Relaxed structures from a DFT study of ZrCp2Cl2 adsorbed on α-cristobalite SiO2(101) with 4.9 single silanols per nm²

They can include metastable forms and reference structures, such as a clean host or a free molecule. Learned potentials proposed many of the starting structures, and made any amorphous part.

A slab (C10Cl2H26O64Si32Zr), relaxed in r2SCAN+rVV10 with the first 40 atoms held:
135
Lattice="12.8567 0 0 -2.0524 12.6918 0 0 0 29" pbc="T T F"
H 7.08 2.814 5
H 3.353 5.987 5
H -0.375 9.16 5
H 8.755 12.333 5
H 1.73 0.184 5.474
H 10.859 3.357 5.474
H 7.132 6.53 5.474
H 3.405 9.703 5.474
O 5.86 1.102 6.332
O 2.133 4.275 6.332
O 11.262 7.448 6.332
O 7.535 10.621 6.332
Si 6.589 2.542 6.355
Si 2.862 5.715 6.355
Si -0.866 8.888 6.355
Si 8.264 12.061 6.355
Si 2.254 0.294 6.843
O 9.267 0.518 6.773
Si 11.383 3.467 6.843
O 5.539 3.691 6.773
Si 7.656 6.64 6.843
O 1.812 6.864 6.773
Si 3.929 9.813 6.843
O 10.941 10.037 6.773
O 0 2.816 6.898
O 9.129 5.989 6.898
O 5.402 9.162 6.898
O 1.675 12.335 6.898
Si 5.232 0.017 7.345
O 2.383 1.84 7.29
Si 1.505 3.19 7.345
O 11.512 5.013 7.29
Si 10.634 6.363 7.345
O 7.785 8.186 7.29
Si 6.907 9.536 7.345
O 4.058 11.358 7.29
O 7.806 2.577 7.414
O 4.078 5.75 7.414
O 0.351 8.923 7.414
O 9.48 12.096 7.414
Si 10.775 11.239 7.848
Si 9.106 1.719 7.853
O 10.408 2.676 7.862
Si 5.375 4.89 7.853
O 6.68 5.843 7.865
Si 1.652 8.067 7.853
O 2.954 9.021 7.865
O -0.772 12.186 7.866
O 5.272 0.632 8.836
O 1.569 3.829 8.819
O 10.64 6.977 8.845
O 6.924 10.185 8.817
O 5.15 4.318 9.346
O 10.534 10.678 9.343
O 8.931 1.145 9.35
O 1.468 7.514 9.363
O 0.126 2.117 10.192
Si 0.893 3.542 10.245
O 5.526 8.483 10.244
Si 4.638 0.38 10.294
O 9.212 5.329 10.312
Si 10.012 6.732 10.312
Si 6.279 9.919 10.265
O 1.792 11.658 10.275
O 3.61 1.583 10.62
O -0.149 4.736 10.553
O 5.242 11.102 10.624
O 9.027 7.949 10.7
Si 9.414 1.351 10.884
Si 5.66 4.496 10.873
Si 1.949 7.69 10.899
Si 11.068 10.86 10.858
O 7.124 3.847 11.039
O -0.323 10.202 10.986
O 10.896 0.744 11.11
O 3.432 7.106 11.131
Si 12.442 1.107 11.347
O 9.526 2.912 11.278
O 5.792 6.057 11.269
O -1.639 12.415 11.274
O 5.793 0.393 11.422
O 2.034 3.564 11.389
Si 8.642 4.26 11.399
O 11.201 6.708 11.421
Si 4.988 7.45 11.377
O 2.016 9.238 11.365
O 7.46 9.957 11.361
Si 1.189 10.628 11.365
Si -0.334 5.825 11.733
O 8.377 0.556 11.826
Si 3.361 2.709 11.756
O 4.617 3.722 11.842
O 0.924 6.843 11.829
Si 8.763 9.113 11.798
Si 5.071 12.228 11.786
O 10.057 10.088 11.858
O -0.19 1.839 12.794
O 5.19 8.138 12.843
O 1.307 11.414 12.786
O 8.664 4.876 12.891
H 0.718 1.811 13.13
H -0.484 4.087 13.121
O -0.529 5.053 13.15
H -0.923 8.368 13.129
O 3.006 1.986 13.173
H 6.093 8.135 13.193
O 4.914 11.525 13.234
H 3.381 1.107 13.309
H 9.481 5.145 13.324
O 8.36 8.531 13.251
H 4.876 10.564 13.252
H 1.146 10.906 13.589
H 8.964 7.995 13.79
C -0.503 8.88 13.98
H 1.57 8.082 14.08
C 0.806 8.726 14.485
H 10.645 10.129 14.674
C -1.184 9.821 14.793
H 1.247 5.7 14.892
Cl 10.147 6.829 15.199
C 0.936 9.578 15.62
C -0.29 10.264 15.789
C 0.888 5.875 15.894
H 11.903 4.639 15.956
Zr -0.692 7.78 16.247
H 1.821 9.701 16.225
C -0.269 5.298 16.464
H -0.519 10.961 16.579
H 2.395 7.273 16.757
C 1.483 6.709 16.877
C -0.409 5.793 17.777
C 0.68 6.661 18.036
Cl 11.122 8.794 18.17
H 11.636 5.579 18.455
H 0.844 7.213 18.948

A slab (C10Cl2H26O64Si32Zr), relaxed in r2SCAN+rVV10 with the first 40 atoms held:
135
Lattice="12.8567 0 0 -2.0524 12.6918 0 0 0 29" pbc="T T F"
H 7.08 2.814 5
H 3.353 5.987 5
H -0.375 9.16 5
H 8.755 12.333 5
H 1.73 0.184 5.474
H 10.859 3.357 5.474
H 7.132 6.53 5.474
H 3.405 9.703 5.474
O 5.86 1.102 6.332
O 2.133 4.275 6.332
O 11.262 7.448 6.332
O 7.535 10.621 6.332
Si 6.589 2.542 6.355
Si 2.862 5.715 6.355
Si -0.866 8.888 6.355
Si 8.264 12.061 6.355
Si 2.254 0.294 6.843
O 9.267 0.518 6.773
Si 11.383 3.467 6.843
O 5.539 3.691 6.773
Si 7.656 6.64 6.843
O 1.812 6.864 6.773
Si 3.929 9.813 6.843
O 10.941 10.037 6.773
O 0 2.816 6.898
O 9.129 5.989 6.898
O 5.402 9.162 6.898
O 1.675 12.335 6.898
Si 5.232 0.017 7.345
O 2.383 1.84 7.29
Si 1.505 3.19 7.345
O 11.512 5.013 7.29
Si 10.634 6.363 7.345
O 7.785 8.186 7.29
Si 6.907 9.536 7.345
O 4.058 11.358 7.29
O 7.806 2.577 7.414
O 4.078 5.75 7.414
O 0.351 8.923 7.414
O 9.48 12.096 7.414
Si 5.38 4.894 7.848
Si 9.104 1.72 7.85
O 10.409 2.672 7.864
O 6.68 5.851 7.862
Si 1.647 8.062 7.85
O 2.951 9.018 7.864
Si 10.78 11.238 7.851
O -0.775 12.193 7.865
O 5.231 0.627 8.84
O 1.533 3.817 8.832
O 10.698 7.017 8.813
O 6.918 10.169 8.833
O 5.211 4.315 9.344
O 1.432 7.467 9.336
O 8.89 1.165 9.351
O 10.582 10.665 9.35
O 9.253 5.324 10.192
Si 10.017 6.75 10.24
Si 4.595 0.424 10.309
O 0.094 2.166 10.274
Si 0.887 3.578 10.287
O 5.425 8.556 10.267
Si 6.248 9.948 10.284
O 1.718 11.721 10.345
O 8.974 7.944 10.541
O 3.615 1.664 10.643
O -0.134 4.789 10.616
O 5.279 11.185 10.639
Si 9.411 1.365 10.87
Si 5.709 4.567 10.864
Si 1.933 7.676 10.861
Si 11.062 10.852 10.884
O 10.875 0.713 11.039
O 7.179 3.949 11.116
O 3.394 7.027 11.064
O -0.333 10.218 11.123
O 5.825 6.139 11.205
O 2.071 9.246 11.205
O 9.559 2.928 11.263
Si 8.728 4.309 11.348
O -1.679 12.41 11.296
O 5.775 0.439 11.414
Si 12.405 1.107 11.373
O 2.045 3.604 11.414
O 11.156 6.78 11.388
Si 4.916 7.468 11.36
O 7.419 9.897 11.407
Si 1.216 10.599 11.405
Si 8.749 9.035 11.712
Si 3.401 2.803 11.781
O 4.663 3.813 11.832
Si -0.378 5.917 11.753
O 0.884 6.923 11.84
O 10.002 10.058 11.826
Si 5.062 12.304 11.8
O 8.382 0.613 11.856
O 12.553 1.788 12.841
O 8.952 5.043 12.793
O 5.005 8.078 12.859
O 1.506 11.09 12.924
H 9.856 5.003 13.14
H 8.635 7.289 13.108
O 8.512 8.249 13.122
O 3.148 2.158 13.245
O -0.744 5.205 13.171
H 5.862 8.378 13.176
O 4.912 11.645 13.268
H -0.314 4.365 13.368
H 0.845 11.629 13.388
H 0.269 1.319 13.472
H 4.081 11.194 13.451
H 9.083 12.096 13.576
H 3.898 1.818 13.736
H 11.041 8.962 13.798
C 8.872 11.954 14.625
H 8.165 9.854 14.691
Cl -0.716 12.483 14.676
C 11.274 8.98 14.852
H 0.506 9.747 14.886
C 8.389 10.77 15.212
C -0.355 9.391 15.43
H 11.458 1.233 15.519
C 11.085 0.229 15.651
H 9.411 8.203 15.786
C 10.412 8.586 15.903
Zr 10.706 11.063 16.129
C 8.269 10.993 16.61
C -0.471 9.285 16.827
C 8.639 12.334 16.868
C 11.088 8.797 17.126
H 7.925 10.276 17.341
H 0.277 9.567 17.551
H 10.726 0.112 17.837
H 10.692 8.623 18.115
Cl -1.441 11.95 18.262

A slab (C10Cl2H26O64Si32Zr), relaxed in r2SCAN+rVV10 with the first 40 atoms held:
135
Lattice="12.8567 0 0 -2.0524 12.6918 0 0 0 29" pbc="T T F"
H 7.08 2.814 5
H 3.353 5.987 5
H -0.375 9.16 5
H 8.755 12.333 5
H 1.73 0.184 5.474
H 10.859 3.357 5.474
H 7.132 6.53 5.474
H 3.405 9.703 5.474
O 5.86 1.102 6.332
O 2.133 4.275 6.332
O 11.262 7.448 6.332
O 7.535 10.621 6.332
Si 6.589 2.542 6.355
Si 2.862 5.715 6.355
Si -0.866 8.888 6.355
Si 8.264 12.061 6.355
Si 2.254 0.294 6.843
O 9.267 0.518 6.773
Si 11.383 3.467 6.843
O 5.539 3.691 6.773
Si 7.656 6.64 6.843
O 1.812 6.864 6.773
Si 3.929 9.813 6.843
O 10.941 10.037 6.773
O 0 2.816 6.898
O 9.129 5.989 6.898
O 5.402 9.162 6.898
O 1.675 12.335 6.898
Si 5.232 0.017 7.345
O 2.383 1.84 7.29
Si 1.505 3.19 7.345
O 11.512 5.013 7.29
Si 10.634 6.363 7.345
O 7.785 8.186 7.29
Si 6.907 9.536 7.345
O 4.058 11.358 7.29
O 7.806 2.577 7.414
O 4.078 5.75 7.414
O 0.351 8.923 7.414
O 9.48 12.096 7.414
Si 9.103 1.718 7.848
O 10.409 2.67 7.865
Si 5.38 4.893 7.853
O 6.681 5.848 7.864
Si 1.65 8.068 7.852
O 2.954 9.019 7.865
Si 10.774 11.237 7.852
O -0.774 12.188 7.865
O 5.266 0.623 8.84
O 1.525 3.8 8.843
O 10.676 7.009 8.819
O 6.942 10.191 8.816
O 8.872 1.144 9.335
O 10.538 10.665 9.344
O 5.204 4.328 9.358
O 1.457 7.512 9.36
O 9.283 5.279 10.21
O 5.527 8.483 10.195
Si 4.647 0.371 10.305
O 0.175 2.092 10.318
Si 0.913 3.529 10.311
Si 10.025 6.717 10.258
Si 6.292 9.912 10.261
O 1.768 11.67 10.309
O 3.643 1.591 10.645
O 8.973 7.885 10.615
O 5.259 11.092 10.631
O -0.12 4.717 10.678
Si 9.416 1.313 10.849
Si 5.714 4.532 10.884
Si 1.957 7.698 10.887
Si 11.064 10.805 10.868
O 10.886 0.664 10.962
O -0.318 10.168 10.985
O 7.189 3.92 11.105
O 3.441 7.099 11.088
O 9.562 2.871 11.257
O 5.816 6.092 11.283
Si 4.987 7.475 11.349
O -1.66 12.353 11.319
O 5.809 0.367 11.424
Si 12.396 1.035 11.379
O 2.097 3.577 11.419
Si 8.744 4.256 11.353
O 11.196 6.747 11.374
O 2.042 9.241 11.351
O 7.464 9.911 11.373
Si 1.183 10.611 11.392
Si 8.758 9.023 11.75
O 8.395 0.546 11.83
Si 3.431 2.719 11.777
O 4.68 3.745 11.848
Si -0.352 5.889 11.77
O 0.942 6.863 11.839
O 10.051 9.99 11.834
Si 5.092 12.215 11.796
O 8.966 4.959 12.811
O 5.176 8.203 12.795
O 12.376 1.675 12.867
O 1.291 11.198 12.896
H 6.079 8.235 13.141
H 1.244 12.147 13.056
O 3.227 1.925 13.179
H 9.865 4.893 13.163
O -0.721 5.278 13.232
H 2.68 5.455 13.187
O 8.398 8.304 13.167
O 4.973 11.523 13.25
H 8.69 7.391 13.277
H 4.706 10.598 13.273
H 0.327 1.748 13.38
H -0.143 4.613 13.636
H 2.827 2.406 13.92
C 3.132 5.906 14.055
H 2.111 7.876 14.16
C 2.822 7.178 14.574
H 4.565 4.343 14.75
C 4.13 5.324 14.877
H -0.279 7.282 15.021
Cl 1.255 3.498 15.108
C 3.628 7.386 15.725
C 4.45 6.247 15.892
C -0.038 6.924 16.01
H 11.77 4.966 16.084
Zr 2.043 5.558 16.3
H 3.645 8.274 16.337
C -0.476 5.705 16.578
H 5.157 6.089 16.691
H 1.209 8.561 16.863
C 0.752 7.591 16.981
C 0.063 5.601 17.875
C 0.82 6.772 18.128
Cl 3.131 4.465 18.151
H -0.048 4.765 18.547
H 1.374 6.982 19.03

A slab (C10Cl2H26O64Si32Zr), relaxed in r2SCAN+rVV10 with the first 40 atoms held:
135
Lattice="12.8567 0 0 -2.0524 12.6918 0 0 0 29" pbc="T T F"
H 7.08 2.814 5
H 3.353 5.987 5
H -0.375 9.16 5
H 8.755 12.333 5
H 1.73 0.184 5.474
H 10.859 3.357 5.474
H 7.132 6.53 5.474
H 3.405 9.703 5.474
O 5.86 1.102 6.332
O 2.133 4.275 6.332
O 11.262 7.448 6.332
O 7.535 10.621 6.332
Si 6.589 2.542 6.355
Si 2.862 5.715 6.355
Si -0.866 8.888 6.355
Si 8.264 12.061 6.355
Si 2.254 0.294 6.843
O 9.267 0.518 6.773
Si 11.383 3.467 6.843
O 5.539 3.691 6.773
Si 7.656 6.64 6.843
O 1.812 6.864 6.773
Si 3.929 9.813 6.843
O 10.941 10.037 6.773
O 0 2.816 6.898
O 9.129 5.989 6.898
O 5.402 9.162 6.898
O 1.675 12.335 6.898
Si 5.232 0.017 7.345
O 2.383 1.84 7.29
Si 1.505 3.19 7.345
O 11.512 5.013 7.29
Si 10.634 6.363 7.345
O 7.785 8.186 7.29
Si 6.907 9.536 7.345
O 4.058 11.358 7.29
O 7.806 2.577 7.414
O 4.078 5.75 7.414
O 0.351 8.923 7.414
O 9.48 12.096 7.414
Si 9.102 1.722 7.844
Si 5.379 4.892 7.848
O 10.41 2.669 7.866
O 6.679 5.851 7.862
Si 1.649 8.062 7.854
O 2.952 9.018 7.864
Si 10.78 11.24 7.855
O -0.773 12.191 7.866
O 5.231 0.631 8.84
O 1.551 3.819 8.829
O 10.697 7.011 8.815
O 6.914 10.162 8.837
O 8.859 1.161 9.336
O 5.211 4.294 9.335
O 1.445 7.475 9.345
O 10.578 10.696 9.368
O 0.128 2.112 10.208
O 9.245 5.301 10.177
Si 10.02 6.721 10.239
Si 4.598 0.395 10.306
Si 0.903 3.537 10.276
O 5.439 8.532 10.272
Si 6.256 9.926 10.291
O 1.768 11.663 10.316
O -0.142 4.727 10.611
O 8.977 7.914 10.552
O 3.587 1.599 10.67
O 5.292 11.157 10.672
Si 9.407 1.356 10.842
Si 5.701 4.527 10.861
Si 1.931 7.656 10.881
Si 11.057 10.856 10.906
O 10.868 0.688 10.964
O 7.177 3.914 11.108
O 3.403 7.034 11.092
O -0.331 10.238 11.12
O 9.567 2.912 11.25
O 5.827 6.1 11.195
Si 12.383 1.113 11.332
Si 8.724 4.286 11.336
O 2.039 9.217 11.272
O 5.777 0.409 11.412
O 2.045 3.548 11.416
O 11.161 6.732 11.382
Si 4.938 7.439 11.367
O 7.437 9.888 11.406
Si 1.216 10.598 11.409
O -1.717 12.403 11.383
Si -0.378 5.858 11.746
Si 8.754 9.009 11.715
O 8.394 0.603 11.845
Si 3.404 2.748 11.81
O 4.652 3.775 11.819
O 0.888 6.859 11.831
O 10.015 10.02 11.836
Si 5.067 12.301 11.801
O 12.473 1.927 12.732
O 8.957 5.019 12.781
O 5.103 8.035 12.867
O 1.338 11.21 12.909
H 9.866 4.978 13.116
H 8.678 7.284 13.141
O 8.476 8.23 13.125
O -0.746 5.136 13.159
H 6.001 8.082 13.21
H 8.869 11.801 13.218
O 3.333 2.145 13.302
H -0.39 4.248 13.289
H 2.222 11.368 13.261
O 4.778 11.678 13.27
H -0.08 1.472 13.543
H 2.675 1.487 13.544
H 5.519 11.359 13.794
C 8.437 11.927 14.2
H 10.331 9.235 14.294
H 10.634 1.431 14.54
H -0.288 10.638 14.728
H 7.878 9.846 14.754
C 10.329 0.46 14.898
C 7.901 10.895 15.008
Cl 0.72 0.697 15.266
C 10.717 9.532 15.255
C -0.956 10.259 15.488
C 9.726 0.185 16.136
C 7.453 11.479 16.218
Zr 9.955 11.714 16.203
C 10.118 9.255 16.517
H 9.206 8.7 16.678
H 9.51 0.902 16.911
C -0.824 10.447 16.885
H 7.019 10.955 17.057
H -0.044 11.005 17.38
C 10.947 9.804 17.519
Cl 9.832 12.601 18.442
H 10.755 9.787 18.58
